Relaxed point defects in YSiBeN3 (Cc)

Each is one defect in a periodic cell, named by the atoms that it adds and removes. Nearby atoms may have rearranged, and its site needn't be the most stable one. Unless it was free, the lattice is the bulk crystal's, which may come from another functional.

One interstitial N atom (Be12N37Si12Y12, charge +3), loosely relaxed in r2SCAN:
73
Lattice="-0.0027 0 -9.5867 5.4558 7.8363 -4.7677 5.4558 -7.8363 -4.7677" pbc="T T T"
Be 8.36 -0.785 -16.535
N 7.479 -3.33 -14.872
N 8.741 -0.81 -14.94
N 7.756 1.884 -14.938
N 5.762 -6.615 -14.457
N 5.85 -0.945 -14.51
N 5.876 3.985 -14.54
Si 7.408 -1.687 -14.276
Si 7.548 3.487 -14.275
Be 8.527 0.654 -14.174
N 7.767 3.362 -12.55
N 7.579 -1.808 -12.513
N 8.685 0.703 -12.543
N 5.856 -3.857 -12.283
Y 5.371 -0.919 -12.111
N 5.822 1.406 -12.101
Y 5.428 3.953 -12.127
N 5.888 6.397 -12.11
Y 5.275 -7.004 -12.014
N 5.019 -4.58 -11.917
Si 7.538 1.78 -11.873
Be 3.068 -3.294 -11.781
Si 7.744 -3.284 -11.765
Be 3.028 1.946 -11.776
Be 8.463 -0.674 -11.721
N 3.312 -3.344 -10.171
N 2.276 -0.742 -10.154
N 7.449 -3.341 -10.098
N 8.7 -0.842 -10.116
N 3.163 1.931 -10.141
N 7.769 1.89 -10.145
N 5.824 -6.528 -9.712
N 5.788 -0.966 -9.736
Y 5.381 1.378 -9.698
N 5.87 3.977 -9.727
Y 5.45 6.312 -9.674
Si 2.023 0.84 -9.468
Si 7.551 3.487 -9.486
Y 5.289 -4.221 -9.413
Be 3.186 -1.881 -9.408
Si 7.345 -1.669 -9.436
Be 8.515 0.641 -9.389
Be 2.946 3.353 -9.387
N 3.333 -1.878 -7.775
N 8.57 0.616 -7.762
N 7.746 3.339 -7.75
N 7.441 -1.923 -7.701
N 2.245 0.72 -7.737
N 3.208 3.4 -7.748
Y 5.414 -6.744 -7.291
N 5.85 -4.329 -7.273
Y 5.346 -0.95 -7.278
N 5.778 1.421 -7.308
Y 5.471 3.924 -7.313
N 5.896 6.422 -7.333
Si 2.113 -0.905 -7.09
Si 7.497 1.745 -7.071
Si 7.411 -3.527 -7.034
Be 3.112 -3.294 -7
Be 3.021 1.934 -6.969
N 3.294 -3.332 -5.377
N 2.277 -0.751 -5.359
N 3.205 1.936 -5.359
Y 5.299 -4.317 -5.126
Y 5.398 1.392 -4.892
Y 5.456 6.353 -4.949
Si 2.065 0.845 -4.701
Be 3.174 -1.904 -4.594
Be 2.962 3.319 -4.551
N 3.348 -1.891 -2.961
N 2.303 0.701 -2.974
N 3.238 3.407 -2.951
Si 2.122 -0.902 -2.301

One interstitial N atom (Be12N37Si12Y12, charge -1), loosely relaxed in r2SCAN:
73
Lattice="-0.0027 0 -9.5867 5.4558 7.8363 -4.7677 5.4558 -7.8363 -4.7677" pbc="T T T"
Be 8.532 -0.67 -16.518
N 7.669 -3.308 -14.889
N 8.722 -0.718 -14.888
N 7.646 1.869 -14.897
N 5.886 -7 -14.547
N 5.836 -1.164 -14.505
N 5.811 3.969 -14.506
Si 7.493 -1.701 -14.232
Si 7.471 3.468 -14.246
Be 8.535 0.725 -14.129
N 7.681 -1.845 -12.493
N 8.69 0.768 -12.498
N 7.646 3.346 -12.508
Y 5.374 -6.384 -12.196
N 5.839 -3.967 -12.095
Y 5.409 -1.179 -12.058
N 5.795 1.194 -12.118
Y 5.382 4.026 -12.079
N 5.851 6.368 -12.088
Si 7.491 -3.451 -11.834
Be 3.067 -3.317 -11.769
Si 7.447 1.746 -11.833
Be 3.037 1.925 -11.771
Be 8.531 -0.661 -11.717
N 2.346 -0.789 -10.158
N 3.265 -3.392 -10.137
N 7.7 -3.285 -10.099
N 8.754 -0.671 -10.104
N 3.214 1.902 -10.142
N 7.548 1.914 -10.101
N 5.795 -6.369 -9.714
Y 5.425 -4.037 -9.69
N 5.858 -1.149 -9.702
Y 5.4 1.228 -9.674
N 5.755 4.044 -9.691
Y 5.394 6.459 -9.67
Si 2.152 0.768 -9.465
Si 7.415 3.51 -9.451
Be 3.116 -1.963 -9.362
Si 7.528 -1.661 -9.442
Be 8.773 0.93 -9.402
Be 3.041 3.336 -9.362
N 3.269 -1.872 -7.735
N 7.697 -1.851 -7.703
N 2.265 0.718 -7.734
N 8.705 0.749 -7.682
N 3.229 3.359 -7.738
N 7.649 3.352 -7.713
N 5.821 -3.94 -7.306
Y 5.419 -1.19 -7.312
N 5.807 1.214 -7.309
Y 5.381 4.008 -7.282
N 5.878 6.345 -7.314
Y 5.352 -6.363 -7.186
Si 2.029 -0.885 -7.067
Si 7.477 1.732 -7.056
Si 7.479 -3.452 -7.04
Be 3.028 -3.303 -6.983
Be 3.063 1.928 -6.958
N 3.136 -3.294 -5.365
N 2.188 -0.685 -5.332
N 3.221 1.906 -5.332
N 4.839 -5.969 -4.912
Y 5.294 -3.775 -4.876
Y 5.38 1.236 -4.893
Y 5.401 6.4 -4.91
Si 1.981 0.922 -4.673
Be 3.002 -1.879 -4.577
Be 3.067 3.349 -4.569
N 3.283 -1.879 -2.973
N 2.185 0.737 -2.936
N 3.23 3.365 -2.941
Si 2.05 -0.887 -2.298

One interstitial N atom (Be12N37Si12Y12, charge -3), loosely relaxed in r2SCAN:
73
Lattice="-0.0027 0 -9.5867 5.4558 7.8363 -4.7677 5.4558 -7.8363 -4.7677" pbc="T T T"
Be 8.495 -0.65 -16.544
N 7.946 -3.38 -14.942
N 8.635 -0.653 -14.92
N 7.411 1.854 -14.864
N 5.727 4.252 -14.565
N 5.848 -6.436 -14.47
N 5.882 -1.536 -14.493
Si 7.601 -1.838 -14.255
Si 7.253 3.49 -14.224
Be 8.36 0.74 -14.114
N 7.833 -1.928 -12.524
N 8.728 0.815 -12.528
N 3.418 3.341 -12.535
N 7.365 3.301 -12.461
Y 5.45 -6.434 -12.15
N 5.921 -4 -12.12
Y 5.376 -1.482 -12.1
N 5.879 0.762 -12.146
N 5.835 6.733 -12.069
Si 7.616 -3.539 -11.861
Be 8.551 -0.661 -11.755
Si 7.366 1.647 -11.824
Be 3.175 1.897 -11.788
Be 2.876 -3.411 -11.729
Y 5.342 4.299 -11.68
N 3.226 1.774 -10.201
N 3.182 -3.499 -10.1
N 7.826 -3.394 -10.128
N 2.24 -0.771 -10.103
N 8.648 -0.707 -10.118
N 7.563 1.807 -10.105
N 5.365 3.101 -9.758
N 5.986 -6.35 -9.734
Y 5.464 -4.02 -9.712
N 5.818 -1.567 -9.707
Y 5.31 0.942 -9.701
Y 5.437 6.96 -9.647
Si 7.535 -1.825 -9.467
Si 2.052 0.859 -9.472
Be 3.548 3.223 -9.458
Si 7.186 3.47 -9.47
Be 2.991 -2.031 -9.363
N 6.463 5.146 -9.438
Be 8.441 0.72 -9.325
N 2.345 0.759 -7.76
N 3.365 3.316 -7.761
N 3.16 -1.99 -7.741
N 7.795 -1.914 -7.736
N 8.704 0.803 -7.689
N 7.42 3.267 -7.682
Y 5.369 4.351 -7.532
N 5.959 -4.02 -7.309
Y 5.393 -1.472 -7.29
N 5.844 0.774 -7.286
Y 5.451 -6.442 -7.214
N 5.746 6.801 -7.201
Si 7.637 -3.526 -7.056
Si 2.106 -0.81 -7.063
Si 7.337 1.656 -7.043
Be 3.244 1.91 -6.99
Be 2.926 -3.423 -6.931
N 3.26 -3.579 -5.359
N 2.493 -0.6 -5.391
N 3.433 1.93 -5.352
Y 5.427 -3.958 -4.923
Y 5.348 0.847 -4.905
Y 5.358 6.501 -4.846
Si 2.203 0.96 -4.699
Be 2.622 -2.102 -4.581
Be 3.429 3.388 -4.607
N 2.325 0.74 -2.971
N 3.121 -1.979 -2.906
Si 2.031 -0.836 -2.259

One interstitial N atom (Be12N37Si12Y12, charge +2, atomic moments summing to 0.7 μB), loosely relaxed in r2SCAN:
73
Lattice="-0.0027 0 -9.5867 5.4558 7.8363 -4.7677 5.4558 -7.8363 -4.7677" pbc="T T T"
Be 8.358 -0.775 -16.53
N 7.49 -3.328 -14.885
N 8.729 -0.803 -14.934
N 7.737 1.887 -14.928
N 5.771 -6.635 -14.458
N 5.841 -0.944 -14.507
N 5.87 3.999 -14.53
Si 7.399 -1.691 -14.276
Si 7.54 3.496 -14.272
Be 8.514 0.657 -14.165
N 7.578 -1.804 -12.51
N 8.677 0.711 -12.532
N 7.749 3.365 -12.544
N 6.001 -3.901 -12.408
Y 5.367 -0.914 -12.105
N 5.811 1.403 -12.099
Y 5.425 3.972 -12.114
N 5.877 6.427 -12.113
Y 5.279 -6.95 -12.026
N 5.111 -4.558 -11.942
Si 7.523 1.783 -11.864
Be 3.096 -3.319 -11.78
Si 7.674 -3.317 -11.786
Be 3.034 1.947 -11.776
Be 8.459 -0.674 -11.715
N 3.313 -3.347 -10.161
N 2.289 -0.747 -10.153
N 7.449 -3.345 -10.096
N 8.7 -0.829 -10.109
N 3.166 1.933 -10.141
N 7.748 1.893 -10.134
N 5.817 -6.584 -9.694
N 5.799 -0.963 -9.734
Y 5.37 1.367 -9.69
N 5.858 3.991 -9.73
Y 5.453 6.349 -9.677
Y 5.293 -4.261 -9.472
Si 2.03 0.836 -9.472
Si 7.535 3.494 -9.473
Be 3.183 -1.894 -9.401
Si 7.353 -1.685 -9.442
Be 8.491 0.643 -9.376
Be 2.949 3.357 -9.384
N 3.326 -1.881 -7.768
N 8.565 0.631 -7.751
N 7.455 -1.921 -7.702
N 2.25 0.72 -7.739
N 7.712 3.347 -7.737
N 3.223 3.405 -7.746
Y 5.422 -6.742 -7.285
N 5.843 -4.326 -7.288
Y 5.339 -0.963 -7.28
N 5.764 1.403 -7.299
Y 5.47 3.946 -7.312
N 5.904 6.421 -7.326
Si 2.11 -0.901 -7.089
Si 7.479 1.754 -7.065
Si 7.403 -3.532 -7.041
Be 3.11 -3.299 -6.996
Be 3.028 1.937 -6.973
N 3.29 -3.342 -5.371
N 2.291 -0.757 -5.359
N 3.192 1.936 -5.359
Y 5.303 -4.324 -5.099
Y 5.379 1.391 -4.894
Y 5.455 6.378 -4.947
Si 2.063 0.835 -4.696
Be 3.18 -1.912 -4.592
Be 2.96 3.33 -4.557
N 3.356 -1.904 -2.959
N 2.319 0.693 -2.968
N 3.239 3.405 -2.953
Si 2.132 -0.91 -2.299

One interstitial N atom (Be12N37Si12Y12, charge -2, atomic moments summing to 0.8 μB), loosely relaxed in r2SCAN:
73
Lattice="-0.0027 0 -9.5867 5.4558 7.8363 -4.7677 5.4558 -7.8363 -4.7677" pbc="T T T"
Be 8.498 -0.658 -16.549
N 7.887 -3.377 -14.927
N 8.626 -0.657 -14.923
N 7.45 1.867 -14.868
N 5.863 -6.444 -14.486
N 5.858 -1.49 -14.484
N 5.773 4.25 -14.535
Si 7.57 -1.818 -14.251
Si 7.31 3.497 -14.225
Be 8.378 0.74 -14.118
N 7.801 -1.922 -12.519
N 8.734 0.797 -12.527
N 3.394 3.336 -12.532
N 7.432 3.302 -12.464
Y 5.452 -6.438 -12.152
N 5.902 -4.005 -12.106
Y 5.369 -1.451 -12.097
N 5.875 0.818 -12.133
N 5.809 6.692 -12.085
Si 7.592 -3.532 -11.853
Be 8.539 -0.67 -11.753
Si 7.391 1.653 -11.839
Be 3.178 1.89 -11.776
Y 5.374 4.281 -11.833
Be 2.91 -3.405 -11.734
N 3.264 1.781 -10.177
N 3.214 -3.477 -10.11
N 7.791 -3.387 -10.118
N 2.248 -0.768 -10.114
N 8.648 -0.706 -10.119
N 7.573 1.824 -10.109
N 5.946 -6.394 -9.726
Y 5.457 -4.018 -9.699
N 5.809 -1.502 -9.7
Y 5.361 0.984 -9.697
N 5.322 3.228 -9.736
Y 5.387 6.901 -9.648
Si 7.522 -1.809 -9.461
Si 2.07 0.856 -9.469
Si 7.312 3.461 -9.459
N 6.403 5.005 -9.526
Be 3.009 -2.014 -9.363
Be 3.494 3.261 -9.438
Be 8.456 0.718 -9.327
N 3.165 -1.981 -7.734
N 7.778 -1.912 -7.732
N 2.326 0.742 -7.748
N 8.711 0.793 -7.698
N 3.348 3.322 -7.74
N 7.461 3.266 -7.687
Y 5.38 4.306 -7.474
N 5.946 -4.026 -7.311
Y 5.393 -1.443 -7.282
N 5.844 0.823 -7.287
Y 5.453 -6.438 -7.236
N 5.752 6.75 -7.235
Si 7.618 -3.52 -7.053
Si 2.074 -0.832 -7.065
Si 7.362 1.657 -7.04
Be 3.212 1.903 -6.983
Be 2.972 -3.415 -6.932
N 3.312 -3.555 -5.35
N 2.399 -0.657 -5.37
N 3.387 1.899 -5.345
Y 5.478 -3.981 -4.911
Y 5.367 0.903 -4.894
Y 5.37 6.513 -4.866
Si 2.164 0.921 -4.688
Be 2.715 -2.115 -4.587
Be 3.31 3.346 -4.59
N 2.32 0.732 -2.958
N 3.116 -1.983 -2.932
Si 2.029 -0.847 -2.265

One interstitial Y atom (Be12N36Si12Y13, charge +3), loosely relaxed in r2SCAN:
73
Lattice="-0.0027 0 -9.5867 5.4558 7.8363 -4.7677 5.4558 -7.8363 -4.7677" pbc="T T T"
Be 8.433 -0.692 -16.48
N 7.615 -3.316 -14.88
N 8.759 -0.773 -14.909
N 7.684 1.873 -14.929
N 5.8 3.918 -14.553
N 5.875 -6.512 -14.538
N 5.896 -1.019 -14.475
Si 7.499 -1.715 -14.213
Si 7.438 3.475 -14.233
Be 8.462 0.623 -14.112
N 7.698 -1.856 -12.479
N 8.697 0.734 -12.52
N 7.709 3.346 -12.528
Y 5.544 -7.248 -12.395
Y 5.422 -1.174 -12.155
N 6.034 6.29 -12.244
N 5.818 1.306 -12.103
Y 5.396 3.957 -12.061
N 5.74 -3.828 -12.027
Si 7.501 1.748 -11.851
Si 7.44 -3.444 -11.804
Be 2.914 -3.171 -11.839
Be 3.021 1.953 -11.84
Be 8.557 -0.684 -11.728
Y 4.311 -5.25 -11.059
N 3.24 -3.392 -10.202
N 2.257 -0.758 -10.236
N 3.244 1.911 -10.222
N 7.661 -3.25 -10.077
N 8.832 -0.685 -10.075
N 7.708 1.892 -10.114
N 5.772 -6.598 -9.924
Y 5.381 1.259 -9.766
N 5.909 -1.066 -9.703
N 5.859 4.002 -9.717
Y 5.455 6.395 -9.664
Si 2.108 0.839 -9.568
Be 3.038 -1.918 -9.451
Si 7.528 3.499 -9.477
Si 7.577 -1.625 -9.438
Be 8.577 0.757 -9.357
Be 2.991 3.312 -9.393
Y 5.409 -3.272 -9.281
N 3.474 -1.987 -7.856
N 2.399 0.604 -7.841
N 3.124 3.339 -7.773
N 7.577 -1.837 -7.687
N 8.696 0.795 -7.659
N 7.723 3.341 -7.716
Y 5.386 -6.393 -7.355
Y 5.295 3.887 -7.396
N 5.871 6.345 -7.384
N 5.717 1.349 -7.329
N 5.846 -4.104 -7.237
Si 2.253 -1.003 -7.152
Y 5.413 -0.947 -7.13
Si 7.348 1.738 -7.092
Si 7.479 -3.474 -7.018
Be 3.19 -3.388 -6.993
Be 3.006 1.904 -7.022
N 3.315 -3.363 -5.367
N 2.32 -0.754 -5.432
N 3.182 1.932 -5.398
Y 5.463 6.239 -5.116
Y 5.427 -4.124 -4.84
Si 2.01 0.863 -4.801
Y 5.305 1.372 -4.797
Be 3.142 -1.916 -4.627
Be 2.982 3.352 -4.585
N 3.273 -1.823 -3.017
N 2.155 0.766 -3.044
N 3.246 3.404 -2.974
Si 2.041 -0.841 -2.388

One interstitial Be atom (Be13N36Si12Y12, charge +2), relaxed in r2SCAN:
73
Lattice="-0.0027 0 -9.5867 5.4558 7.8363 -4.7677 5.4558 -7.8363 -4.7677" pbc="T T T"
Be 8.594 -0.713 -16.551
N 7.678 -3.305 -14.922
N 8.804 -0.762 -14.916
N 7.789 1.868 -14.948
N 5.805 -6.195 -14.497
N 5.873 -1.121 -14.55
N 5.814 3.819 -14.518
Si 7.52 -1.694 -14.275
Si 7.521 3.447 -14.29
Be 8.648 0.688 -14.173
N 7.825 3.334 -12.577
N 7.651 -1.869 -12.518
N 8.779 0.695 -12.531
Y 5.326 -6.303 -12.064
Y 5.474 -1.04 -12.14
N 5.893 1.291 -12.141
Y 5.39 3.827 -12.107
N 5.837 6.172 -12.101
N 5.557 -3.782 -12.049
Be 3.924 -3.383 -11.88
Si 7.584 1.741 -11.884
Si 7.333 -3.433 -11.831
Be 2.967 1.913 -11.752
Be 8.541 -0.715 -11.747
N 3.124 -3.25 -10.303
N 7.789 1.883 -10.152
N 7.59 -3.342 -10.112
N 8.793 -0.785 -10.138
N 2.094 -0.669 -10.122
N 3.229 1.853 -10.137
N 5.813 -6.196 -9.706
N 5.864 -1.125 -9.742
Y 5.435 1.268 -9.739
N 5.797 3.813 -9.697
Y 5.419 6.181 -9.705
Y 5.324 -3.867 -9.56
Si 7.505 -1.705 -9.465
Si 1.933 0.937 -9.461
Si 7.517 3.465 -9.486
Be 3.009 -1.832 -9.399
Be 8.631 0.687 -9.389
Be 2.937 3.287 -9.397
N 3.268 -1.817 -7.786
N 8.735 0.723 -7.754
N 2.963 3.289 -7.759
N 7.693 -1.854 -7.733
N 2.028 0.698 -7.721
N 7.816 3.388 -7.741
Y 5.358 -6.228 -7.273
N 5.792 -3.883 -7.287
Y 5.427 -1.133 -7.326
N 5.857 1.336 -7.347
Y 5.176 3.697 -7.315
N 6.144 5.893 -7.258
Si 7.49 -3.44 -7.066
Si 1.956 -0.925 -7.089
Si 7.555 1.757 -7.085
Be 3.078 -3.257 -7.016
Be 2.867 1.868 -6.954
N 3.187 -3.269 -5.38
N 3.231 1.846 -5.363
N 2.086 -0.715 -5.33
Y 5.374 -3.868 -4.951
Y 5.43 1.275 -4.931
Y 5.421 6.208 -4.89
Si 1.936 0.916 -4.705
Be 3.031 -1.85 -4.59
Be 2.977 3.282 -4.593
N 3.183 3.32 -2.971
N 3.327 -1.853 -2.932
N 2.07 0.73 -2.948
Si 2.059 -0.835 -2.265
Be 2.086 -2.993 -2.231

One interstitial Si atom (Be12N36Si13Y12, charge +4), relaxed in r2SCAN:
73
Lattice="-0.0027 0 -9.5867 5.4558 7.8363 -4.7677 5.4558 -7.8363 -4.7677" pbc="T T T"
Be 8.392 -0.837 -16.54
N 7.853 1.827 -14.963
N 7.419 -3.361 -14.911
N 8.724 -0.906 -14.932
N 6.27 4.298 -14.568
N 5.823 -6.816 -14.516
N 5.862 -0.83 -14.521
Si 7.362 -1.739 -14.272
Be 8.528 0.536 -14.17
Si 7.74 3.355 -14.243
N 7.948 3.28 -12.557
N 7.378 -1.916 -12.515
N 8.672 0.576 -12.54
Y 5.39 -0.809 -12.185
N 5.929 6.43 -12.155
Y 5.397 -6.744 -12.072
N 5.45 -4.131 -12.131
N 5.87 1.488 -12.125
Y 5.539 3.999 -12.124
Si 3.77 -3.521 -11.941
Si 7.229 -3.503 -11.86
Si 7.6 1.725 -11.862
Be 8.338 -0.815 -11.757
Be 3.096 1.955 -11.834
N 3.458 -3.362 -10.208
N 2.429 -0.874 -10.214
N 3.162 1.903 -10.193
N 7.344 -3.407 -10.11
N 8.482 -0.871 -10.137
N 7.793 1.867 -10.135
Be 2.085 -2.429 -9.967
Y 5.491 6.401 -9.766
N 5.901 -6.71 -9.739
N 5.555 -1.063 -9.708
Y 5.371 1.449 -9.699
N 5.951 3.969 -9.699
Y 5.402 -4.429 -9.497
Si 7.187 -1.775 -9.453
Si 2.095 0.743 -9.523
Si 7.632 3.477 -9.511
Be 3.938 -1.673 -9.436
Be 8.42 0.587 -9.373
Be 2.881 3.325 -9.382
N 3.427 -1.922 -7.842
N 8.669 0.569 -7.761
N 2.355 0.657 -7.804
N 7.96 3.31 -7.766
N 3.065 3.408 -7.758
N 7.373 -1.933 -7.715
Y 5.445 -6.824 -7.353
Y 5.431 4.009 -7.369
N 5.961 6.421 -7.369
N 5.931 -4.489 -7.321
N 5.868 1.508 -7.334
Si 2.173 -0.953 -7.156
Y 5.345 -0.906 -7.18
Si 7.41 -3.564 -7.071
Si 7.587 1.718 -7.103
Be 3.288 -3.343 -7.042
Be 3.03 1.944 -7.025
N 3.412 -3.387 -5.409
N 2.416 -0.799 -5.428
N 3.25 1.944 -5.403
Y 5.383 -4.452 -5.081
Y 5.429 1.416 -4.922
Y 5.199 6.556 -4.867
Si 2.171 0.781 -4.752
Be 3.3 -1.941 -4.689
Be 2.941 3.339 -4.594
N 3.448 -1.96 -3.018
N 2.47 0.636 -3.028
N 3.324 3.451 -2.992
Si 2.179 -0.943 -2.389

N in place of one Y atom (Be12N37Si12Y11, charge +2), loosely relaxed in r2SCAN:
72
Lattice="-0.0027 0 -9.5867 5.4558 7.8363 -4.7677 5.4558 -7.8363 -4.7677" pbc="T T T"
Be 8.377 -0.795 -16.511
N 7.772 1.855 -14.95
N 8.706 -0.915 -14.898
N 7.375 -3.387 -14.821
N 5.916 3.936 -14.553
N 5.837 -0.865 -14.503
Si 7.328 -1.734 -14.257
Si 7.594 3.461 -14.303
Be 8.463 0.578 -14.202
N 8.636 0.619 -12.568
N 7.844 3.324 -12.58
N 7.396 -1.918 -12.481
Y 5.47 3.939 -12.193
N 6.052 6.183 -12.162
Y 5.328 -0.866 -12.104
N 5.827 1.416 -12.099
N 5.753 -4.83 -11.908
Si 7.552 1.758 -11.884
Be 3.128 -3.31 -11.832
Be 3.022 1.973 -11.796
Si 7.706 -3.379 -11.724
Be 8.411 -0.751 -11.739
N 5.719 -5.608 -11.025
N 3.299 -3.333 -10.229
N 2.293 -0.756 -10.223
N 7.806 1.885 -10.166
N 3.187 1.952 -10.188
N 5.737 -6.305 -10.061
N 7.447 -3.351 -10.061
N 8.686 -0.85 -10.142
Y 5.453 6.267 -9.879
N 5.783 -1.04 -9.723
Y 5.377 1.451 -9.684
N 5.886 3.948 -9.75
Si 2.071 0.827 -9.523
Si 7.569 3.478 -9.495
Be 3.068 -1.901 -9.448
Si 7.384 -1.664 -9.405
Be 8.485 0.627 -9.357
Be 2.941 3.353 -9.377
Y 5.2 -3.457 -9.153
N 3.461 -1.95 -7.829
N 8.465 0.531 -7.781
N 2.479 0.644 -7.843
N 7.804 3.337 -7.772
N 3.258 3.414 -7.753
N 7.361 -1.977 -7.671
N 5.869 6.448 -7.453
Y 5.376 -6.692 -7.313
N 5.771 1.514 -7.306
Y 5.52 4.028 -7.295
N 5.807 -4.413 -7.21
Si 2.158 -0.929 -7.199
Y 5.357 -0.774 -7.235
Si 7.546 1.746 -7.094
Be 3.137 1.901 -7.059
Si 7.343 -3.581 -6.98
Be 3.146 -3.333 -6.991
N 3.333 -3.362 -5.384
N 2.312 -0.768 -5.437
N 3.241 1.968 -5.403
N 5.846 -6.706 -5.11
Y 5.279 -4.5 -4.917
Y 5.479 1.486 -4.908
Y 5.418 6.611 -4.778
Si 2.4 0.732 -4.715
Be 3.208 -1.948 -4.626
Be 2.922 3.34 -4.529
N 3.341 -1.874 -3.007
N 2.276 0.706 -3.036
N 3.211 3.417 -2.94
Si 2.059 -0.938 -2.348

N in place of one Y atom (Be12N37Si12Y11, charge -2, atomic moments summing to 1.5 μB), loosely relaxed in r2SCAN:
72
Lattice="-0.0027 0 -9.5867 5.4558 7.8363 -4.7677 5.4558 -7.8363 -4.7677" pbc="T T T"
Be 8.499 -0.668 -16.534
N 7.636 -3.327 -14.874
N 8.709 -0.719 -14.909
N 7.64 1.869 -14.874
N 5.951 -6.886 -14.566
N 5.834 -1.191 -14.495
N 5.825 3.997 -14.512
Si 7.506 -1.702 -14.23
Si 7.481 3.471 -14.233
Be 8.544 0.721 -14.136
N 7.771 -1.799 -12.501
N 8.72 0.776 -12.493
N 7.664 3.345 -12.5
N 5.81 -3.63 -12.106
N 5.813 1.243 -12.117
N 5.944 6.214 -12.086
Y 5.41 -1.204 -12.026
Y 5.402 3.978 -12.027
Si 7.499 -3.375 -11.838
Be 3.082 -3.337 -11.763
Si 7.474 1.747 -11.834
Be 3.072 1.912 -11.758
Be 8.601 -0.654 -11.706
N 3.295 -3.419 -10.131
N 7.664 -3.299 -10.091
N 2.344 -0.817 -10.132
N 8.784 -0.731 -10.081
N 3.221 1.895 -10.13
N 7.614 1.9 -10.103
Y 5.412 -4.298 -9.94
N 5.888 -1.046 -9.696
N 5.776 3.996 -9.676
Y 5.402 6.574 -9.748
Y 5.431 1.262 -9.65
N 5.809 -6.539 -9.532
Si 7.506 -1.683 -9.422
Si 2.243 0.727 -9.405
Si 7.442 3.493 -9.432
Be 3.172 -1.996 -9.346
Be 8.626 0.785 -9.315
Be 3.009 3.325 -9.342
N 3.32 -1.914 -7.724
N 7.655 -1.899 -7.688
N 2.402 0.648 -7.739
N 8.555 0.693 -7.728
N 3.184 3.367 -7.726
N 7.644 3.357 -7.696
Y 5.402 -6.362 -7.312
N 5.808 -4.044 -7.276
Y 5.422 -1.152 -7.335
N 5.758 1.297 -7.26
Y 5.368 4.039 -7.311
N 5.876 6.392 -7.293
Si 2.066 -0.914 -7.074
Si 7.443 -3.497 -7.033
Be 3.085 -3.334 -6.976
Si 7.469 1.738 -7.036
Be 3.005 1.928 -6.955
N 3.177 -3.327 -5.345
N 2.246 -0.71 -5.338
N 3.185 1.92 -5.325
Y 5.359 1.249 -4.886
N 4.96 -6.106 -4.822
Y 5.3 -3.784 -4.76
Y 5.446 6.376 -4.825
Be 3.021 -1.906 -4.565
Si 2.024 0.872 -4.643
Be 3.033 3.348 -4.549
N 3.28 -1.904 -2.959
N 2.284 0.699 -2.911
N 3.232 3.355 -2.926
Si 2.066 -0.907 -2.279

N in place of one Y atom (Be12N37Si12Y11, charge -4), loosely relaxed in r2SCAN:
72
Lattice="-0.0027 0 -9.5867 5.4558 7.8363 -4.7677 5.4558 -7.8363 -4.7677" pbc="T T T"
Be 8.449 -0.662 -16.529
N 7.66 -3.373 -14.881
N 8.667 -0.739 -14.901
N 7.603 1.854 -14.872
N 6.213 -6.387 -14.709
N 5.821 -1.226 -14.47
N 5.79 3.973 -14.506
Si 7.476 -1.761 -14.232
Si 7.428 3.459 -14.23
Be 8.466 0.695 -14.112
N 7.759 -1.848 -12.506
N 8.679 0.771 -12.497
N 7.596 3.33 -12.482
N 5.819 -3.723 -12.106
Y 5.373 -1.321 -12.072
N 5.81 1.095 -12.111
Y 5.4 4.151 -12.114
N 5.919 6.383 -12.103
Si 7.5 -3.427 -11.837
Si 7.42 1.72 -11.821
Be 3.209 1.906 -11.751
Be 2.999 -3.372 -11.746
Be 8.525 -0.653 -11.709
N 3.249 -3.439 -10.125
N 7.659 -3.362 -10.09
N 2.397 -0.748 -10.109
N 8.626 -0.747 -10.093
N 3.413 1.908 -10.122
N 7.509 1.923 -10.085
Y 5.404 -4.29 -9.912
Y 5.415 6.701 -9.782
N 5.795 -1.235 -9.673
N 5.81 4.253 -9.675
N 5.879 -6.536 -9.577
Y 5.46 1.067 -9.606
Si 7.448 -1.758 -9.416
Si 2.287 0.846 -9.424
Be 3.128 3.334 -9.353
Si 7.384 3.53 -9.422
Be 3.131 -1.998 -9.348
Be 8.66 0.844 -9.34
N 2.489 0.662 -7.753
N 3.26 -1.973 -7.72
N 7.671 -1.921 -7.684
N 8.585 0.699 -7.715
N 7.524 3.335 -7.672
N 3.254 3.383 -7.716
Y 5.466 -6.409 -7.284
N 5.818 -4.009 -7.343
Y 5.382 -1.347 -7.246
N 5.772 1.09 -7.249
Y 5.358 4.278 -7.217
N 5.835 6.615 -7.209
Si 2.097 -0.874 -7.083
Si 7.46 -3.526 -7.036
Si 7.427 1.686 -7.041
Be 3.114 1.925 -6.962
Be 3.055 -3.381 -6.935
N 3.23 -3.394 -5.306
N 2.32 -0.72 -5.347
N 3.249 1.912 -5.333
N 4.746 -6.317 -5.115
Y 5.369 1.174 -4.891
Y 5.369 -4.189 -4.77
Si 2.088 0.87 -4.652
Y 5.344 7.073 -4.699
Be 3.047 -1.959 -4.562
Be 3.094 3.334 -4.556
N 3.194 -1.946 -2.936
N 2.403 0.71 -2.935
N 3.272 3.357 -2.927
Si 2.077 -0.849 -2.236
